Relaxed structures from a DFT study of an adlayer of CH on Si-terminated TaSi2(10-12)

They can include metastable forms and reference structures, such as a clean host or a free molecule. Learned potentials proposed many of the starting structures, and made any amorphous part.

A slab (CHSi60Ta27), relaxed in rev-vdW-DF2 with the first 45 atoms held:
89
Lattice="14.3049 0 0 -4.6427 10.6756 0 0 0 22.5" pbc="T T F"
Si 10.787 1.638 6
Si 6.519 2.264 6.038
Si -0.298 5.197 6
Si 9.74 5.822 6.038
Si 2.923 8.755 6
Si -1.344 9.381 6.038
Si 13.721 0.529 6.488
Si 2.636 4.087 6.488
Si 5.857 7.646 6.488
Ta 8.317 0.564 6.88
Si 4.068 1.101 6.86
Ta 11.538 4.123 6.88
Si 7.289 4.66 6.86
Ta 0.454 7.681 6.88
Si 10.509 8.218 6.86
Ta 0.257 3.004 7.31
Ta 3.478 6.563 7.31
Ta 6.698 10.121 7.31
Ta 1.67 0.107 7.74
Ta 4.891 3.665 7.74
Ta 8.112 7.224 7.74
Si 9.069 3.049 7.759
Si -2.015 6.607 7.759
Si 1.205 10.166 7.759
Si 12.182 1.921 8.132
Si 1.098 5.48 8.132
Si 4.319 9.038 8.132
Si 6.761 2.045 8.581
Si 2.493 2.671 8.62
Si 9.981 5.604 8.581
Si 5.714 6.229 8.62
Si -1.103 9.162 8.581
Si 8.935 9.788 8.62
Si 9.695 0.936 9.069
Si -1.389 4.494 9.069
Si 1.831 8.053 9.069
Si 0.042 1.508 9.442
Si 3.263 5.067 9.442
Si 6.483 8.625 9.442
Ta 4.291 0.971 9.461
Ta 7.512 4.53 9.461
Ta 10.733 8.088 9.461
Ta 10.536 3.411 9.891
Ta -0.548 6.97 9.891
Ta 2.672 10.528 9.891
Ta 11.943 0.506 10.284
Si 5.049 3.438 10.314
Ta 0.869 4.07 10.299
Si 8.265 6.998 10.312
Ta 4.089 7.628 10.3
Si -2.814 10.559 10.341
Si 8.177 2.325 10.694
Si 11.401 5.879 10.689
Si 0.324 9.427 10.69
Si 2.737 2.466 11.22
Si 12.787 3.055 11.157
Si 5.924 6.013 11.249
Si 1.693 6.636 11.167
Si 4.916 10.197 11.171
Si 9.158 9.584 11.257
Si 5.651 1.345 11.715
Si 8.871 4.904 11.71
Si -2.218 8.478 11.702
Ta 3.508 4.971 12.024
Ta 6.73 8.524 12.026
Ta 0.308 1.381 12.081
Si 10.408 1.918 12.208
Si -0.681 5.485 12.198
Si 2.536 9.046 12.207
Ta 6.546 3.783 12.385
Ta 9.771 7.316 12.39
Ta 3.297 0.248 12.455
Ta 7.915 0.916 12.836
Ta 11.142 4.467 12.828
Ta 0.049 8.04 12.834
Si 12.202 0.272 12.914
Si 1.096 3.873 12.935
Si 4.344 7.385 12.941
Si 4.193 2.683 13.238
Si 7.361 6.21 13.236
Si -3.851 9.573 13.402
Si 12.817 2.682 13.579
Si 8.875 3.308 13.618
Si 1.696 6.233 13.577
Si -2.195 6.841 13.627
Si 4.903 9.767 13.573
Si 1.006 10.432 13.63
C 1.558 0.517 13.747
H 1.568 0.944 14.754

A slab (CHSi60Ta27), relaxed in rev-vdW-DF2 with the first 45 atoms held:
89
Lattice="14.3049 0 0 -4.6427 10.6756 0 0 0 22.5" pbc="T T F"
Si 10.787 1.638 6
Si 6.519 2.264 6.038
Si -0.298 5.197 6
Si 9.74 5.822 6.038
Si 2.923 8.755 6
Si -1.344 9.381 6.038
Si 13.721 0.529 6.488
Si 2.636 4.087 6.488
Si 5.857 7.646 6.488
Ta 8.317 0.564 6.88
Si 4.068 1.101 6.86
Ta 11.538 4.123 6.88
Si 7.289 4.66 6.86
Ta 0.454 7.681 6.88
Si 10.509 8.218 6.86
Ta 0.257 3.004 7.31
Ta 3.478 6.563 7.31
Ta 6.698 10.121 7.31
Ta 1.67 0.107 7.74
Ta 4.891 3.665 7.74
Ta 8.112 7.224 7.74
Si 9.069 3.049 7.759
Si -2.015 6.607 7.759
Si 1.205 10.166 7.759
Si 12.182 1.921 8.132
Si 1.098 5.48 8.132
Si 4.319 9.038 8.132
Si 6.761 2.045 8.581
Si 2.493 2.671 8.62
Si 9.981 5.604 8.581
Si 5.714 6.229 8.62
Si -1.103 9.162 8.581
Si 8.935 9.788 8.62
Si 9.695 0.936 9.069
Si -1.389 4.494 9.069
Si 1.831 8.053 9.069
Si 0.042 1.508 9.442
Si 3.263 5.067 9.442
Si 6.483 8.625 9.442
Ta 4.291 0.971 9.461
Ta 7.512 4.53 9.461
Ta 10.733 8.088 9.461
Ta 10.536 3.411 9.891
Ta -0.548 6.97 9.891
Ta 2.672 10.528 9.891
Ta 11.952 0.521 10.301
Si 5.045 3.441 10.313
Ta 0.863 4.075 10.304
Si 8.26 7.011 10.315
Ta 4.091 7.637 10.325
Si -2.817 10.556 10.312
Si 8.171 2.324 10.688
Si 11.405 5.883 10.697
Si 0.315 9.44 10.697
Si 2.685 2.445 11.249
Si 12.782 3.088 11.17
Si 1.681 6.639 11.171
Si 4.909 10.176 11.221
Si 5.912 6.01 11.277
Si 9.129 9.568 11.256
Si 5.64 1.361 11.729
Si 8.883 4.894 11.684
Si -2.22 8.481 11.716
Ta 0.266 1.399 12.034
Ta 3.485 4.951 12.008
Ta 6.72 8.498 12.032
Si 10.383 1.971 12.155
Si -0.7 5.487 12.198
Si 2.512 9.076 12.204
Ta 3.318 0.229 12.39
Ta 6.544 3.782 12.394
Ta 9.772 7.336 12.389
Ta 7.923 0.932 12.827
Ta 11.129 4.486 12.842
Ta 0.042 8.034 12.838
Si 12.117 0.336 12.945
Si 1.12 3.836 12.944
Si 4.104 7.342 12.989
Si 4.124 2.665 13.236
Si 7.457 6.2 13.216
Si -3.735 9.776 13.238
Si 12.775 2.686 13.581
Si 8.866 3.321 13.632
Si 1.694 6.212 13.583
Si -2.218 6.885 13.625
Si 1.003 10.442 13.637
Si 5.163 10.027 13.707
C 5.44 8.187 13.94
H 5.768 7.788 14.907

A slab (C3H3Si60Ta27), relaxed in rev-vdW-DF2 with the first 45 atoms held:
93
Lattice="14.3049 0 0 -4.6427 10.6756 0 0 0 22.5" pbc="T T F"
Si 10.787 1.638 6
Si 6.519 2.264 6.038
Si -0.298 5.197 6
Si 9.74 5.822 6.038
Si 2.923 8.755 6
Si -1.344 9.381 6.038
Si 13.721 0.529 6.488
Si 2.636 4.087 6.488
Si 5.857 7.646 6.488
Ta 8.317 0.564 6.88
Si 4.068 1.101 6.86
Ta 11.538 4.123 6.88
Si 7.289 4.66 6.86
Ta 0.454 7.681 6.88
Si 10.509 8.218 6.86
Ta 0.257 3.004 7.31
Ta 3.478 6.563 7.31
Ta 6.698 10.121 7.31
Ta 1.67 0.107 7.74
Ta 4.891 3.665 7.74
Ta 8.112 7.224 7.74
Si 9.069 3.049 7.759
Si -2.015 6.607 7.759
Si 1.205 10.166 7.759
Si 12.182 1.921 8.132
Si 1.098 5.48 8.132
Si 4.319 9.038 8.132
Si 6.761 2.045 8.581
Si 2.493 2.671 8.62
Si 9.981 5.604 8.581
Si 5.714 6.229 8.62
Si -1.103 9.162 8.581
Si 8.935 9.788 8.62
Si 9.695 0.936 9.069
Si -1.389 4.494 9.069
Si 1.831 8.053 9.069
Si 0.042 1.508 9.442
Si 3.263 5.067 9.442
Si 6.483 8.625 9.442
Ta 4.291 0.971 9.461
Ta 7.512 4.53 9.461
Ta 10.733 8.088 9.461
Ta 10.536 3.411 9.891
Ta -0.548 6.97 9.891
Ta 2.672 10.528 9.891
Ta 11.937 0.513 10.309
Si 5.038 3.45 10.314
Ta 0.853 4.072 10.309
Si 8.259 7.009 10.314
Ta 4.074 7.63 10.309
Si -2.825 10.567 10.314
Si 8.169 2.317 10.687
Si 11.389 5.875 10.687
Si 0.305 9.434 10.687
Si 2.723 2.48 11.236
Si 12.775 3.072 11.189
Si 5.944 6.038 11.235
Si 1.691 6.631 11.189
Si 9.165 9.597 11.236
Si 4.911 10.189 11.189
Si 5.628 1.377 11.717
Si 8.849 4.935 11.717
Si -2.235 8.494 11.717
Ta 0.298 1.434 12.05
Si 10.317 1.956 12.129
Ta 3.519 4.993 12.05
Si -0.767 5.515 12.129
Ta 6.74 8.552 12.05
Si 2.454 9.073 12.129
Ta 3.329 0.228 12.379
Ta 6.55 3.787 12.379
Ta 9.77 7.345 12.379
Ta 7.885 0.925 12.844
Ta 11.106 4.484 12.844
Ta 0.022 8.043 12.844
Si 12.28 0.625 12.943
Si 1.196 4.183 12.943
Si 4.417 7.741 12.943
Si 4.138 2.661 13.257
Si 7.358 6.22 13.257
Si -3.725 9.778 13.257
Si 8.851 3.316 13.639
Si -2.234 6.875 13.639
Si 0.987 10.433 13.639
Si 12.924 2.9 13.714
Si 1.839 6.458 13.714
Si 5.061 10.017 13.714
C 0.468 2.797 13.877
C 3.688 6.355 13.877
C 6.909 9.914 13.877
H 0.894 2.505 14.844
H 4.114 6.064 14.845
H 7.336 9.622 14.844

A slab (C3H3Si60Ta27), relaxed in rev-vdW-DF2 with the first 45 atoms held:
93
Lattice="14.3049 0 0 -4.6427 10.6756 0 0 0 22.5" pbc="T T F"
Si 10.787 1.638 6
Si 6.519 2.264 6.038
Si -0.298 5.197 6
Si 9.74 5.822 6.038
Si 2.923 8.755 6
Si -1.344 9.381 6.038
Si 13.721 0.529 6.488
Si 2.636 4.087 6.488
Si 5.857 7.646 6.488
Ta 8.317 0.564 6.88
Si 4.068 1.101 6.86
Ta 11.538 4.123 6.88
Si 7.289 4.66 6.86
Ta 0.454 7.681 6.88
Si 10.509 8.218 6.86
Ta 0.257 3.004 7.31
Ta 3.478 6.563 7.31
Ta 6.698 10.121 7.31
Ta 1.67 0.107 7.74
Ta 4.891 3.665 7.74
Ta 8.112 7.224 7.74
Si 9.069 3.049 7.759
Si -2.015 6.607 7.759
Si 1.205 10.166 7.759
Si 12.182 1.921 8.132
Si 1.098 5.48 8.132
Si 4.319 9.038 8.132
Si 6.761 2.045 8.581
Si 2.493 2.671 8.62
Si 9.981 5.604 8.581
Si 5.714 6.229 8.62
Si -1.103 9.162 8.581
Si 8.935 9.788 8.62
Si 9.695 0.936 9.069
Si -1.389 4.494 9.069
Si 1.831 8.053 9.069
Si 0.042 1.508 9.442
Si 3.263 5.067 9.442
Si 6.483 8.625 9.442
Ta 4.291 0.971 9.461
Ta 7.512 4.53 9.461
Ta 10.733 8.088 9.461
Ta 10.536 3.411 9.891
Ta -0.548 6.97 9.891
Ta 2.672 10.528 9.891
Ta 11.939 0.509 10.306
Si 5.049 3.448 10.315
Ta 0.862 4.074 10.293
Si 8.254 7.007 10.321
Ta 4.075 7.622 10.311
Si -2.819 10.561 10.334
Si 8.173 2.317 10.689
Si 11.393 5.874 10.682
Si 0.314 9.422 10.681
Si 12.79 3.056 11.143
Si 2.744 2.481 11.206
Si 5.931 6.024 11.242
Si 1.678 6.62 11.194
Si 9.173 9.592 11.241
Si 4.913 10.188 11.196
Si 5.636 1.349 11.709
Si 8.855 4.917 11.719
Si -2.229 8.486 11.701
Ta 3.495 4.976 12.042
Ta 0.332 1.404 12.059
Si -0.749 5.5 12.127
Ta 6.726 8.546 12.051
Si 2.445 9.065 12.133
Si 10.355 1.963 12.161
Ta 3.282 0.258 12.448
Ta 6.555 3.776 12.381
Ta 9.782 7.308 12.391
Ta 7.891 0.925 12.843
Ta 11.129 4.478 12.826
Ta 0.023 8.044 12.83
Si 12.305 0.611 12.935
Si 1.067 4.044 12.951
Si 4.375 7.707 12.962
Si 4.189 2.683 13.233
Si 7.361 6.209 13.255
Si -3.813 9.582 13.396
Si -1.196 3.014 13.585
Si 8.871 3.316 13.643
Si -2.196 6.839 13.641
Si 0.988 10.442 13.646
Si 1.74 6.346 13.722
Si 5.064 10.002 13.714
C 1.561 0.549 13.751
C 3.609 6.307 13.873
C 6.923 9.906 13.878
H 1.55 0.959 14.767
H 4.042 5.999 14.832
H 7.341 9.596 14.843

A slab (C3H3Si60Ta27), relaxed in rev-vdW-DF2 with the first 45 atoms held:
93
Lattice="14.3049 0 0 -4.6427 10.6756 0 0 0 22.5" pbc="T T F"
Si 10.787 1.638 6
Si 6.519 2.264 6.038
Si -0.298 5.197 6
Si 9.74 5.822 6.038
Si 2.923 8.755 6
Si -1.344 9.381 6.038
Si 13.721 0.529 6.488
Si 2.636 4.087 6.488
Si 5.857 7.646 6.488
Ta 8.317 0.564 6.88
Si 4.068 1.101 6.86
Ta 11.538 4.123 6.88
Si 7.289 4.66 6.86
Ta 0.454 7.681 6.88
Si 10.509 8.218 6.86
Ta 0.257 3.004 7.31
Ta 3.478 6.563 7.31
Ta 6.698 10.121 7.31
Ta 1.67 0.107 7.74
Ta 4.891 3.665 7.74
Ta 8.112 7.224 7.74
Si 9.069 3.049 7.759
Si -2.015 6.607 7.759
Si 1.205 10.166 7.759
Si 12.182 1.921 8.132
Si 1.098 5.48 8.132
Si 4.319 9.038 8.132
Si 6.761 2.045 8.581
Si 2.493 2.671 8.62
Si 9.981 5.604 8.581
Si 5.714 6.229 8.62
Si -1.103 9.162 8.581
Si 8.935 9.788 8.62
Si 9.695 0.936 9.069
Si -1.389 4.494 9.069
Si 1.831 8.053 9.069
Si 0.042 1.508 9.442
Si 3.263 5.067 9.442
Si 6.483 8.625 9.442
Ta 4.291 0.971 9.461
Ta 7.512 4.53 9.461
Ta 10.733 8.088 9.461
Ta 10.536 3.411 9.891
Ta -0.548 6.97 9.891
Ta 2.672 10.528 9.891
Ta 11.948 0.51 10.318
Si 5.056 3.452 10.338
Ta 0.856 4.07 10.283
Si 8.262 7.004 10.319
Ta 4.075 7.626 10.312
Si -2.83 10.555 10.304
Si 8.19 2.301 10.687
Si 11.389 5.875 10.688
Si 0.299 9.43 10.672
Si 12.784 3.069 11.147
Si 2.724 2.486 11.238
Si 5.961 6.042 11.22
Si 1.698 6.6 11.195
Si 9.168 9.58 11.233
Si 4.913 10.187 11.187
Si 5.637 1.357 11.689
Si 8.856 4.91 11.718
Si -2.237 8.469 11.711
Ta 0.321 1.425 12.019
Ta 6.734 8.553 12.049
Ta 3.536 4.954 12.116
Si -0.749 5.491 12.127
Si 2.431 9.057 12.096
Si 10.358 1.965 12.17
Ta 3.316 0.197 12.372
Ta 6.513 3.802 12.449
Ta 9.775 7.331 12.388
Ta 7.894 0.915 12.836
Ta 11.119 4.476 12.835
Ta 0.011 8.031 12.816
Si 12.34 0.593 12.946
Si 1.075 3.996 12.93
Si 4.374 7.736 12.952
Si 7.418 6.246 13.255
Si -3.718 9.778 13.25
Si 3.987 2.416 13.383
Si -1.21 3.017 13.576
Si -2.218 6.858 13.633
Si 1.007 10.387 13.642
Si 8.86 3.32 13.651
Si 1.719 6.358 13.703
Si 5.072 10.017 13.717
C 4.828 3.969 13.768
C 3.563 6.412 13.913
C 6.923 9.912 13.886
H 4.845 4.351 14.792
H 7.339 9.588 14.847
H 3.968 6.171 14.902

A slab (C3H3Si60Ta27), relaxed in rev-vdW-DF2 with the first 45 atoms held:
93
Lattice="14.3049 0 0 -4.6427 10.6756 0 0 0 22.5" pbc="T T F"
Si 10.787 1.638 6
Si 6.519 2.264 6.038
Si -0.298 5.197 6
Si 9.74 5.822 6.038
Si 2.923 8.755 6
Si -1.344 9.381 6.038
Si 13.721 0.529 6.488
Si 2.636 4.087 6.488
Si 5.857 7.646 6.488
Ta 8.317 0.564 6.88
Si 4.068 1.101 6.86
Ta 11.538 4.123 6.88
Si 7.289 4.66 6.86
Ta 0.454 7.681 6.88
Si 10.509 8.218 6.86
Ta 0.257 3.004 7.31
Ta 3.478 6.563 7.31
Ta 6.698 10.121 7.31
Ta 1.67 0.107 7.74
Ta 4.891 3.665 7.74
Ta 8.112 7.224 7.74
Si 9.069 3.049 7.759
Si -2.015 6.607 7.759
Si 1.205 10.166 7.759
Si 12.182 1.921 8.132
Si 1.098 5.48 8.132
Si 4.319 9.038 8.132
Si 6.761 2.045 8.581
Si 2.493 2.671 8.62
Si 9.981 5.604 8.581
Si 5.714 6.229 8.62
Si -1.103 9.162 8.581
Si 8.935 9.788 8.62
Si 9.695 0.936 9.069
Si -1.389 4.494 9.069
Si 1.831 8.053 9.069
Si 0.042 1.508 9.442
Si 3.263 5.067 9.442
Si 6.483 8.625 9.442
Ta 4.291 0.971 9.461
Ta 7.512 4.53 9.461
Ta 10.733 8.088 9.461
Ta 10.536 3.411 9.891
Ta -0.548 6.97 9.891
Ta 2.672 10.528 9.891
Ta 11.947 0.514 10.323
Si 5.048 3.451 10.315
Ta 0.855 4.085 10.3
Si 8.274 7.007 10.321
Ta 4.073 7.628 10.312
Si -2.822 10.556 10.305
Si 8.178 2.311 10.691
Si 11.387 5.882 10.727
Si 0.301 9.444 10.682
Si 2.703 2.48 11.25
Si 12.791 3.07 11.154
Si 5.918 6.019 11.234
Si 1.683 6.624 11.199
Si 9.169 9.574 11.223
Si 4.92 10.189 11.193
Si 5.63 1.367 11.71
Si 8.856 4.908 11.685
Si -2.239 8.476 11.719
Ta 0.317 1.42 12.016
Ta 3.492 4.97 12.043
Ta 6.733 8.538 12.045
Si -0.768 5.506 12.116
Si 2.449 9.061 12.127
Si 10.373 1.948 12.177
Ta 3.31 0.234 12.379
Ta 6.557 3.773 12.383
Ta 9.78 7.322 12.485
Ta 7.893 0.91 12.842
Ta 0.039 8.048 12.829
Si 12.347 0.56 12.946
Ta 11.102 4.484 12.879
Si 1.067 4.004 12.951
Si 4.375 7.706 12.964
Si 4.124 2.655 13.247
Si 7.335 6.214 13.238
Si -3.743 9.837 13.26
Si -1.217 2.965 13.6
Si 8.836 3.273 13.622
Si 0.99 10.445 13.628
Si 1.754 6.322 13.712
Si 5.07 9.995 13.713
Si -2.059 6.986 13.78
C 3.619 6.301 13.876
C 6.924 9.886 13.889
C 10.645 6.168 14.175
H 4.062 5.989 14.829
H 7.336 9.568 14.853
H 10.293 6.191 15.214

A slab (C6H6Si60Ta27), relaxed in rev-vdW-DF2 with the first 45 atoms held:
99
Lattice="14.3049 0 0 -4.6427 10.6756 0 0 0 22.5" pbc="T T F"
Si 10.787 1.638 6
Si 6.519 2.264 6.038
Si -0.298 5.197 6
Si 9.74 5.822 6.038
Si 2.923 8.755 6
Si -1.344 9.381 6.038
Si 13.721 0.529 6.488
Si 2.636 4.087 6.488
Si 5.857 7.646 6.488
Ta 8.317 0.564 6.88
Si 4.068 1.101 6.86
Ta 11.538 4.123 6.88
Si 7.289 4.66 6.86
Ta 0.454 7.681 6.88
Si 10.509 8.218 6.86
Ta 0.257 3.004 7.31
Ta 3.478 6.563 7.31
Ta 6.698 10.121 7.31
Ta 1.67 0.107 7.74
Ta 4.891 3.665 7.74
Ta 8.112 7.224 7.74
Si 9.069 3.049 7.759
Si -2.015 6.607 7.759
Si 1.205 10.166 7.759
Si 12.182 1.921 8.132
Si 1.098 5.48 8.132
Si 4.319 9.038 8.132
Si 6.761 2.045 8.581
Si 2.493 2.671 8.62
Si 9.981 5.604 8.581
Si 5.714 6.229 8.62
Si -1.103 9.162 8.581
Si 8.935 9.788 8.62
Si 9.695 0.936 9.069
Si -1.389 4.494 9.069
Si 1.831 8.053 9.069
Si 0.042 1.508 9.442
Si 3.263 5.067 9.442
Si 6.483 8.625 9.442
Ta 4.291 0.971 9.461
Ta 7.512 4.53 9.461
Ta 10.733 8.088 9.461
Ta 10.536 3.411 9.891
Ta -0.548 6.97 9.891
Ta 2.672 10.528 9.891
Ta 11.937 0.515 10.32
Si 5.057 3.444 10.316
Ta 0.853 4.065 10.314
Si 8.246 7.007 10.298
Ta 4.069 7.634 10.32
Si -2.812 10.563 10.324
Si 8.166 2.34 10.726
Si 11.397 5.868 10.684
Si 0.293 9.432 10.723
Si 2.728 2.471 11.215
Si 12.79 3.068 11.192
Si 5.956 6.045 11.216
Si 1.711 6.612 11.185
Si 4.926 10.195 11.182
Si 9.185 9.591 11.271
Si 5.63 1.344 11.69
Si 8.852 4.928 11.698
Si -2.224 8.438 11.662
Ta 3.543 4.978 12.042
Ta 6.741 8.552 12.035
Ta 0.299 1.407 12.055
Si 10.299 1.98 12.126
Si -0.741 5.501 12.128
Si 2.433 9.053 12.111
Ta 9.748 7.318 12.417
Ta 3.353 0.219 12.46
Ta 6.559 3.794 12.462
Ta 11.147 4.525 12.842
Si 12.256 0.606 12.949
Ta 7.883 0.942 12.882
Si 1.218 4.116 12.929
Si 4.425 7.688 12.945
Ta 0.021 8.014 12.884
Si 4.088 2.696 13.258
Si 7.297 6.266 13.274
Si -3.612 9.83 13.341
Si 12.934 2.881 13.715
Si 1.825 6.363 13.719
Si 5.038 9.928 13.704
Si 9.014 3.526 13.811
Si -2.373 7.017 13.786
Si 1.12 10.463 13.776
C 0.471 2.767 13.896
C 3.681 6.313 13.883
C 6.89 9.89 13.884
C 7.443 2.641 14.155
C -0.514 9.672 14.151
C 10.523 8.264 14.3
H 0.89 2.493 14.871
H 4.096 6.023 14.854
H 7.312 9.591 14.85
H 7.042 2.643 15.176
H -0.89 9.689 15.182
H 10.064 8.165 15.29

A slab (C6H6Si60Ta27), relaxed in rev-vdW-DF2 with the first 45 atoms held:
99
Lattice="14.3049 0 0 -4.6427 10.6756 0 0 0 22.5" pbc="T T F"
Si 10.787 1.638 6
Si 6.519 2.264 6.038
Si -0.298 5.197 6
Si 9.74 5.822 6.038
Si 2.923 8.755 6
Si -1.344 9.381 6.038
Si 13.721 0.529 6.488
Si 2.636 4.087 6.488
Si 5.857 7.646 6.488
Ta 8.317 0.564 6.88
Si 4.068 1.101 6.86
Ta 11.538 4.123 6.88
Si 7.289 4.66 6.86
Ta 0.454 7.681 6.88
Si 10.509 8.218 6.86
Ta 0.257 3.004 7.31
Ta 3.478 6.563 7.31
Ta 6.698 10.121 7.31
Ta 1.67 0.107 7.74
Ta 4.891 3.665 7.74
Ta 8.112 7.224 7.74
Si 9.069 3.049 7.759
Si -2.015 6.607 7.759
Si 1.205 10.166 7.759
Si 12.182 1.921 8.132
Si 1.098 5.48 8.132
Si 4.319 9.038 8.132
Si 6.761 2.045 8.581
Si 2.493 2.671 8.62
Si 9.981 5.604 8.581
Si 5.714 6.229 8.62
Si -1.103 9.162 8.581
Si 8.935 9.788 8.62
Si 9.695 0.936 9.069
Si -1.389 4.494 9.069
Si 1.831 8.053 9.069
Si 0.042 1.508 9.442
Si 3.263 5.067 9.442
Si 6.483 8.625 9.442
Ta 4.291 0.971 9.461
Ta 7.512 4.53 9.461
Ta 10.733 8.088 9.461
Ta 10.536 3.411 9.891
Ta -0.548 6.97 9.891
Ta 2.672 10.528 9.891
Ta 11.943 0.509 10.309
Si 5.033 3.447 10.333
Ta 0.849 4.066 10.304
Si 8.283 7.01 10.345
Ta 4.073 7.627 10.297
Si -2.838 10.569 10.318
Si 8.174 2.287 10.664
Si 11.393 5.862 10.713
Si 0.298 9.433 10.659
Si 2.734 2.479 11.245
Si 12.783 3.066 11.17
Si 5.974 6.051 11.209
Si 1.716 6.601 11.182
Si 9.199 9.605 11.215
Si 4.937 10.165 11.176
Si 5.633 1.345 11.677
Si 8.86 4.886 11.655
Si -2.227 8.459 11.693
Ta 0.293 1.435 12.037
Si 10.311 1.946 12.098
Ta 3.556 4.961 12.124
Si -0.779 5.527 12.105
Ta 6.788 8.53 12.121
Si 2.443 9.064 12.066
Ta 3.337 0.172 12.372
Ta 6.506 3.756 12.427
Ta 9.755 7.34 12.509
Ta 7.887 0.904 12.814
Ta 0.05 8.051 12.808
Si 12.279 0.634 12.928
Si 1.168 4.178 12.919
Ta 11.072 4.502 12.899
Si 4.401 7.775 12.912
Si -3.682 9.847 13.257
Si 4.04 2.379 13.396
Si 7.292 5.986 13.357
Si 1.027 10.395 13.639
Si 12.918 2.859 13.71
Si 8.855 3.217 13.665
Si 1.822 6.441 13.7
Si 5.036 10.028 13.709
C 4.812 3.96 13.78
Si -2.063 7.075 13.804
C 8.057 7.551 13.802
C 0.468 2.79 13.87
C 3.653 6.458 13.902
C 6.86 10.008 13.917
C 10.738 6.153 14.223
H 0.883 2.509 14.845
H 4.833 4.35 14.799
H 8.07 7.892 14.841
H 4.06 6.23 14.894
H 7.266 9.771 14.905
H 10.321 6.187 15.235

A slab (C6H6Si60Ta27), relaxed in rev-vdW-DF2 with the first 45 atoms held:
99
Lattice="14.3049 0 0 -4.6427 10.6756 0 0 0 22.5" pbc="T T F"
Si 10.787 1.638 6
Si 6.519 2.264 6.038
Si -0.298 5.197 6
Si 9.74 5.822 6.038
Si 2.923 8.755 6
Si -1.344 9.381 6.038
Si 13.721 0.529 6.488
Si 2.636 4.087 6.488
Si 5.857 7.646 6.488
Ta 8.317 0.564 6.88
Si 4.068 1.101 6.86
Ta 11.538 4.123 6.88
Si 7.289 4.66 6.86
Ta 0.454 7.681 6.88
Si 10.509 8.218 6.86
Ta 0.257 3.004 7.31
Ta 3.478 6.563 7.31
Ta 6.698 10.121 7.31
Ta 1.67 0.107 7.74
Ta 4.891 3.665 7.74
Ta 8.112 7.224 7.74
Si 9.069 3.049 7.759
Si -2.015 6.607 7.759
Si 1.205 10.166 7.759
Si 12.182 1.921 8.132
Si 1.098 5.48 8.132
Si 4.319 9.038 8.132
Si 6.761 2.045 8.581
Si 2.493 2.671 8.62
Si 9.981 5.604 8.581
Si 5.714 6.229 8.62
Si -1.103 9.162 8.581
Si 8.935 9.788 8.62
Si 9.695 0.936 9.069
Si -1.389 4.494 9.069
Si 1.831 8.053 9.069
Si 0.042 1.508 9.442
Si 3.263 5.067 9.442
Si 6.483 8.625 9.442
Ta 4.291 0.971 9.461
Ta 7.512 4.53 9.461
Ta 10.733 8.088 9.461
Ta 10.536 3.411 9.891
Ta -0.548 6.97 9.891
Ta 2.672 10.528 9.891
Ta 11.942 0.512 10.313
Si 5.026 3.447 10.312
Ta 0.851 4.074 10.318
Si 8.282 7.009 10.349
Ta 4.07 7.629 10.305
Si -2.806 10.567 10.317
Si 8.164 2.314 10.664
Si 11.397 5.858 10.713
Si 0.295 9.453 10.714
Si 2.74 2.484 11.219
Si 12.789 3.056 11.166
Si 5.956 6.043 11.23
Si 1.707 6.628 11.181
Si 9.19 9.59 11.206
Si 4.939 10.164 11.183
Si 5.616 1.356 11.706
Si 8.848 4.903 11.661
Si -2.227 8.452 11.691
Ta 0.307 1.43 12.044
Ta 3.525 4.983 12.037
Si 10.313 1.938 12.085
Si -0.766 5.51 12.106
Ta 6.784 8.523 12.127
Si 2.439 9.086 12.107
Ta 6.542 3.741 12.367
Ta 3.332 0.227 12.463
Ta 9.75 7.324 12.517
Ta 7.9 0.927 12.81
Si 12.277 0.622 12.932
Si 1.216 4.132 12.941
Ta 11.069 4.492 12.891
Si 4.387 7.728 12.928
Ta 0.048 8.063 12.875
Si 4.103 2.699 13.275
Si -3.722 9.85 13.252
Si 7.184 5.952 13.406
Si 8.859 3.229 13.633
Si 12.911 2.854 13.708
Si 1.83 6.368 13.712
Si 5.028 9.992 13.699
Si -2.074 6.968 13.761
C 8.026 7.503 13.79
Si 1.143 10.585 13.797
C 0.454 2.77 13.882
C 3.69 6.325 13.869
C 6.854 9.997 13.921
C 10.713 6.122 14.24
C -0.441 9.736 14.163
H 4.107 6.044 14.842
H 8.05 7.852 14.828
H 0.862 2.478 14.856
H 7.266 9.758 14.907
H -0.838 9.753 15.183
H 10.3 6.139 15.254
